Relaxed structures from a DFT study of the etch step (*Ge)2(*SiBr)GeBr → (*Ge)2GeBr2 + *Si (Br moving from its neighbour; once the site has reacted with 1 Br2) on bare Si0.5Ge0.5(100), with buckled dimers (p(2×2))

They can include metastable forms and reference structures, such as a clean host or a free molecule. Learned potentials proposed many of the starting structures, and made any amorphous part.

A slab (Ge28H16Si28), relaxed in r2SCAN+rVV10 with the first 32 atoms held:
72
Lattice="11.0667 0 0 0 11.0667 0 0 0 25" pbc="T T F"
H 3.598 0.842 6.015
H 9.121 0.841 6.005
H 4.704 1.916 6.021
H 10.257 1.954 6.036
H 0.807 3.582 6.037
H 6.372 3.599 6.016
H 1.93 4.685 6.029
H 7.483 4.721 6.046
H 9.133 6.326 6.044
H 3.584 6.371 6
H 4.724 7.489 6.036
H 10.237 7.505 6.044
H 0.831 9.102 6.049
H 6.342 9.119 6.042
H 1.928 10.234 6.016
H 7.467 10.225 6.018
Ge 2.767 0 6.959
Ge 8.3 0 6.959
Si 0 2.767 6.959
Ge 5.533 2.767 6.959
Ge 2.767 5.533 6.959
Si 8.3 5.533 6.959
Si 0 8.3 6.959
Si 5.533 8.3 6.959
Si 1.383 1.383 8.343
Ge 6.917 1.383 8.343
Si 4.15 4.15 8.343
Ge 9.683 4.15 8.343
Si 1.383 6.917 8.343
Si 6.917 6.917 8.343
Ge 4.15 9.683 8.343
Ge 9.683 9.683 8.343
Si 2.71 2.83 9.671
Si 0.042 5.525 9.702
Ge 5.545 5.516 9.724
Ge 2.772 8.253 9.74
Si 8.242 8.327 9.685
Si 5.539 11.063 9.718
Ge 0.008 0.03 9.764
Ge 8.349 2.715 9.787
Ge 4.093 1.407 10.981
Ge 9.64 6.916 10.971
Si 1.418 9.676 11.048
Si 1.352 4.145 11.137
Si 6.954 4.136 11.057
Si 9.733 1.378 11.24
Ge 4.185 6.901 11.228
Ge 6.89 9.687 11.175
Ge 5.539 2.77 12.408
Si 8.276 5.542 12.351
Ge 11.053 8.317 12.389
Si 2.764 11.053 12.355
Si 0.042 2.765 12.576
Ge 2.731 5.492 12.623
Si 5.541 8.308 12.64
Ge 8.347 11.05 12.654
Si 1.482 1.326 13.837
Si 4.063 9.745 13.845
Ge 9.619 4.207 13.865
Si 7.018 6.88 13.854
Ge 6.994 1.525 14.035
Ge 4.063 3.986 14.044
Ge 1.458 7.083 14.015
Si 9.641 9.506 13.988
Si 4.864 0.711 14.641
Si 6.187 4.837 14.64
Si 0.645 10.355 14.606
Si 10.394 6.31 14.655
Ge 3.113 2.185 15.526
Ge 7.908 3.326 15.538
Ge 8.658 7.815 15.489
Ge 2.402 8.885 15.492

A slab (Br2Ge28H16Si28), relaxed in r2SCAN+rVV10 with the first 32 atoms held:
74
Lattice="11.0667 0 0 0 11.0667 0 0 0 25" pbc="T T F"
H 3.598 0.842 6.015
H 9.121 0.841 6.005
H 4.704 1.916 6.021
H 10.257 1.954 6.036
H 0.807 3.582 6.037
H 6.372 3.599 6.016
H 1.93 4.685 6.029
H 7.483 4.721 6.046
H 9.133 6.326 6.044
H 3.584 6.371 6
H 4.724 7.489 6.036
H 10.237 7.505 6.044
H 0.831 9.102 6.049
H 6.342 9.119 6.042
H 1.928 10.234 6.016
H 7.467 10.225 6.018
Ge 2.767 0 6.959
Ge 8.3 0 6.959
Si 0 2.767 6.959
Ge 5.533 2.767 6.959
Ge 2.767 5.533 6.959
Si 8.3 5.533 6.959
Si 0 8.3 6.959
Si 5.533 8.3 6.959
Si 1.383 1.383 8.343
Ge 6.917 1.383 8.343
Si 4.15 4.15 8.343
Ge 9.683 4.15 8.343
Si 1.383 6.917 8.343
Si 6.917 6.917 8.343
Ge 4.15 9.683 8.343
Ge 9.683 9.683 8.343
Si 2.709 2.825 9.677
Si 0.05 5.515 9.699
Ge 5.544 5.519 9.724
Ge 2.765 8.264 9.741
Si 8.245 8.317 9.682
Si 5.534 11.065 9.722
Ge 0.007 0.037 9.76
Ge 8.346 2.725 9.785
Ge 4.091 1.408 10.998
Ge 9.653 6.909 10.961
Si 1.355 4.138 11.15
Si 6.954 4.145 11.062
Si 1.413 9.694 11.052
Si 9.735 1.389 11.231
Ge 4.169 6.895 11.222
Ge 6.89 9.677 11.168
Si 8.319 5.519 12.347
Ge 5.546 2.776 12.413
Ge 0.014 8.293 12.353
Si 2.765 11.052 12.386
Ge 8.329 0.004 12.625
Si 0.033 2.762 12.595
Ge 2.725 5.498 12.635
Si 5.52 8.312 12.629
Si 6.963 6.824 13.804
Si 1.51 1.37 13.877
Ge 9.587 4.176 13.887
Si 9.75 9.608 13.896
Si 4.032 9.699 13.881
Ge 6.954 1.496 14.032
Ge 4.082 3.999 14.047
Ge 1.372 7.063 13.97
Si 0.753 10.378 14.632
Si 4.836 0.664 14.664
Si 6.217 4.778 14.681
Si 10.608 5.992 15.077
Ge 8.837 7.703 15.057
Ge 3.144 2.214 15.546
Ge 2.389 8.791 15.503
Ge 7.919 3.248 15.559
Br 0.009 5.445 17.193
Br 8.142 8.326 17.199

A slab (Br2Ge28H16Si28), relaxed in r2SCAN+rVV10 with the first 32 atoms held:
74
Lattice="11.0667 0 0 0 11.0667 0 0 0 25" pbc="T T F"
H 3.598 0.842 6.015
H 9.121 0.841 6.005
H 4.704 1.916 6.021
H 10.257 1.954 6.036
H 0.807 3.582 6.037
H 6.372 3.599 6.016
H 1.93 4.685 6.029
H 7.483 4.721 6.046
H 9.133 6.326 6.044
H 3.584 6.371 6
H 4.724 7.489 6.036
H 10.237 7.505 6.044
H 0.831 9.102 6.049
H 6.342 9.119 6.042
H 1.928 10.234 6.016
H 7.467 10.225 6.018
Ge 2.767 0 6.959
Ge 8.3 0 6.959
Si 0 2.767 6.959
Ge 5.533 2.767 6.959
Ge 2.767 5.533 6.959
Si 8.3 5.533 6.959
Si 0 8.3 6.959
Si 5.533 8.3 6.959
Si 1.383 1.383 8.343
Ge 6.917 1.383 8.343
Si 4.15 4.15 8.343
Ge 9.683 4.15 8.343
Si 1.383 6.917 8.343
Si 6.917 6.917 8.343
Ge 4.15 9.683 8.343
Ge 9.683 9.683 8.343
Si 5.537 0.002 9.719
Si 2.714 2.826 9.677
Si 0.049 5.515 9.697
Ge 5.546 5.521 9.72
Ge 2.757 8.262 9.741
Si 8.244 8.323 9.686
Ge 0.007 0.022 9.77
Ge 8.351 2.722 9.78
Ge 4.085 1.393 10.996
Ge 9.651 6.904 10.961
Si 1.357 4.145 11.143
Si 6.943 4.129 11.051
Si 1.406 9.667 11.078
Si 9.738 1.393 11.226
Ge 4.18 6.912 11.208
Ge 6.895 9.695 11.17
Si 8.287 5.53 12.332
Ge 5.539 2.773 12.417
Ge 11.006 8.298 12.407
Si 2.744 11.059 12.379
Ge 8.33 0.028 12.636
Si 0.069 2.741 12.579
Ge 2.743 5.508 12.614
Si 5.499 8.35 12.618
Ge 9.61 4.155 13.843
Si 6.927 6.849 13.775
Si 1.502 1.315 13.857
Si 9.784 9.689 13.919
Si 4.038 9.758 13.881
Ge 4.068 4.009 14.044
Ge 1.528 7.142 14.009
Ge 6.976 1.533 14.05
Si 4.835 0.731 14.645
Si 10.566 6.165 14.615
Si 6.19 4.816 14.674
Ge 8.788 7.787 14.995
Si 0.557 10.595 15.07
Ge 3.11 2.227 15.516
Ge 7.926 3.311 15.566
Ge 2.395 8.916 15.556
Br 10.875 0.327 17.046
Br 8.289 7.994 17.266

A slab (Br2Ge28H16Si28), relaxed in r2SCAN+rVV10 with the first 32 atoms held:
74
Lattice="11.0667 0 0 0 11.0667 0 0 0 25" pbc="T T F"
H 3.598 0.842 6.015
H 9.121 0.841 6.005
H 4.704 1.916 6.021
H 10.257 1.954 6.036
H 0.807 3.582 6.037
H 6.372 3.599 6.016
H 1.93 4.685 6.029
H 7.483 4.721 6.046
H 9.133 6.326 6.044
H 3.584 6.371 6
H 4.724 7.489 6.036
H 10.237 7.505 6.044
H 0.831 9.102 6.049
H 6.342 9.119 6.042
H 1.928 10.234 6.016
H 7.467 10.225 6.018
Ge 2.767 0 6.959
Ge 8.3 0 6.959
Si 0 2.767 6.959
Ge 5.533 2.767 6.959
Ge 2.767 5.533 6.959
Si 8.3 5.533 6.959
Si 0 8.3 6.959
Si 5.533 8.3 6.959
Si 1.383 1.383 8.343
Ge 6.917 1.383 8.343
Si 4.15 4.15 8.343
Ge 9.683 4.15 8.343
Si 1.383 6.917 8.343
Si 6.917 6.917 8.343
Ge 4.15 9.683 8.343
Ge 9.683 9.683 8.343
Si 2.717 2.82 9.673
Si 0.042 5.524 9.703
Ge 5.535 5.529 9.721
Ge 2.772 8.257 9.745
Si 8.245 8.319 9.685
Si 5.54 11.055 9.712
Ge 0.012 0.029 9.769
Ge 8.346 2.725 9.785
Ge 4.099 1.388 10.981
Si 6.943 4.148 11.043
Ge 9.643 6.912 10.98
Si 1.364 4.15 11.133
Si 1.421 9.677 11.063
Si 9.731 1.388 11.233
Ge 4.179 6.907 11.243
Ge 6.886 9.676 11.168
Si 8.239 5.568 12.346
Ge 5.508 2.796 12.362
Ge 11.048 8.319 12.399
Si 2.765 11.056 12.381
Si 0.059 2.759 12.565
Ge 2.732 5.481 12.637
Ge 8.356 11.037 12.628
Si 5.545 8.315 12.657
Ge 9.668 4.259 13.816
Si 1.507 1.361 13.867
Ge 6.878 1.435 13.94
Si 7.037 6.904 13.873
Si 4.034 9.708 13.882
Ge 4.143 3.994 13.991
Ge 1.437 7.067 14.022
Si 9.662 9.534 13.992
Si 0.659 10.39 14.623
Si 4.757 0.694 14.673
Si 10.361 6.363 14.692
Si 5.975 5.147 15.048
Ge 7.741 3.418 15.1
Ge 3.118 2.275 15.538
Ge 8.638 7.881 15.504
Ge 2.37 8.859 15.509
Br 5.49 5.742 17.149
Br 8.382 2.87 17.276

A slab (Br2Ge28H16Si28), relaxed in r2SCAN+rVV10 with the first 32 atoms held:
74
Lattice="11.0667 0 0 0 11.0667 0 0 0 25" pbc="T T F"
H 3.598 0.842 6.015
H 9.121 0.841 6.005
H 4.704 1.916 6.021
H 10.257 1.954 6.036
H 0.807 3.582 6.037
H 6.372 3.599 6.016
H 1.93 4.685 6.029
H 7.483 4.721 6.046
H 9.133 6.326 6.044
H 3.584 6.371 6
H 4.724 7.489 6.036
H 10.237 7.505 6.044
H 0.831 9.102 6.049
H 6.342 9.119 6.042
H 1.928 10.234 6.016
H 7.467 10.225 6.018
Ge 2.767 0 6.959
Ge 8.3 0 6.959
Si 0 2.767 6.959
Ge 5.533 2.767 6.959
Ge 2.767 5.533 6.959
Si 8.3 5.533 6.959
Si 0 8.3 6.959
Si 5.533 8.3 6.959
Si 1.383 1.383 8.343
Ge 6.917 1.383 8.343
Si 4.15 4.15 8.343
Ge 9.683 4.15 8.343
Si 1.383 6.917 8.343
Si 6.917 6.917 8.343
Ge 4.15 9.683 8.343
Ge 9.683 9.683 8.343
Si 5.542 0 9.718
Si 2.718 2.822 9.675
Si 0.039 5.515 9.696
Ge 5.534 5.53 9.72
Ge 2.767 8.262 9.741
Si 8.245 8.313 9.685
Ge 0.013 0.029 9.771
Ge 8.352 2.718 9.785
Ge 4.09 1.391 11.002
Si 6.957 4.158 11.035
Ge 9.666 6.919 10.977
Si 1.349 4.138 11.125
Si 1.424 9.68 11.066
Si 9.729 1.381 11.241
Ge 4.171 6.908 11.232
Ge 6.891 9.683 11.159
Si 8.271 5.549 12.347
Ge 5.561 2.798 12.385
Ge 11.032 8.335 12.385
Si 2.756 11.064 12.399
Si 0.078 2.73 12.576
Ge 2.681 5.515 12.61
Si 5.519 8.34 12.633
Ge 8.376 11.004 12.636
Ge 9.701 4.236 13.827
Si 7.041 6.961 13.835
Si 1.471 1.283 13.875
Si 4.002 9.684 13.903
Ge 6.874 1.368 13.956
Ge 4.013 3.982 13.99
Ge 1.421 7.105 14.013
Si 9.733 9.531 13.97
Si 6.023 5.025 14.604
Si 4.727 0.665 14.664
Si 10.365 6.357 14.676
Ge 7.753 3.373 15.049
Si 0.499 10.548 15.051
Ge 3.071 2.233 15.524
Ge 8.66 7.891 15.48
Ge 2.335 8.864 15.545
Br 10.85 0.281 17.043
Br 8.032 3.245 17.359

A slab (Br2Ge28H16Si28), relaxed in r2SCAN+rVV10 with the first 32 atoms held:
74
Lattice="11.0667 0 0 0 11.0667 0 0 0 25" pbc="T T F"
H 3.598 0.842 6.015
H 9.121 0.841 6.006
H 4.704 1.916 6.021
H 10.257 1.954 6.036
H 0.807 3.582 6.037
H 6.372 3.599 6.017
H 1.93 4.685 6.029
H 7.483 4.721 6.046
H 9.133 6.326 6.044
H 3.584 6.371 6
H 4.724 7.488 6.036
H 10.237 7.505 6.044
H 0.831 9.102 6.049
H 6.342 9.119 6.042
H 1.928 10.234 6.017
H 7.467 10.225 6.018
Ge 2.767 0 6.959
Ge 8.3 0 6.959
Si 0 2.767 6.959
Ge 5.533 2.767 6.959
Ge 2.767 5.533 6.959
Si 8.3 5.533 6.959
Si 0 8.3 6.959
Si 5.533 8.3 6.959
Si 1.383 1.383 8.343
Ge 6.917 1.383 8.343
Si 4.15 4.15 8.343
Ge 9.683 4.15 8.343
Si 1.383 6.917 8.343
Si 6.917 6.917 8.343
Ge 4.15 9.683 8.343
Ge 9.683 9.683 8.343
Si 2.738 2.799 9.667
Si 0.042 5.511 9.685
Ge 5.536 5.53 9.722
Ge 2.761 8.269 9.744
Si 8.262 8.295 9.681
Si 5.548 11.062 9.705
Ge 0.003 0.038 9.769
Ge 8.317 2.754 9.825
Ge 4.126 1.386 11.008
Ge 9.664 6.886 10.987
Si 1.353 4.116 11.08
Si 6.91 4.195 11.129
Si 1.414 9.694 11.062
Ge 6.904 9.673 11.124
Si 9.719 1.387 11.243
Ge 4.181 6.894 11.243
Si 8.272 5.583 12.414
Ge 11.061 8.306 12.375
Si 2.794 11.036 12.377
Ge 5.51 2.792 12.461
Si 0.097 2.734 12.554
Ge 2.71 5.417 12.584
Si 5.606 8.302 12.621
Ge 8.369 10.986 12.619
Si 5.598 5.485 13.68
Ge 9.741 4.247 13.831
Si 4.054 9.661 13.845
Si 1.541 1.325 13.863
Ge 1.422 7.022 13.95
Ge 6.838 1.314 13.954
Si 7.209 7.048 13.961
Si 9.711 9.505 13.981
Ge 3.991 3.896 14.134
Si 0.702 10.359 14.56
Si 4.748 0.6 14.755
Si 10.404 6.309 14.765
Ge 8.295 2.824 15.218
Ge 2.382 8.793 15.444
Ge 8.786 7.908 15.646
Ge 3.073 2.111 15.676
Br 9.72 1.482 16.539
Br 7.1 4.106 16.766
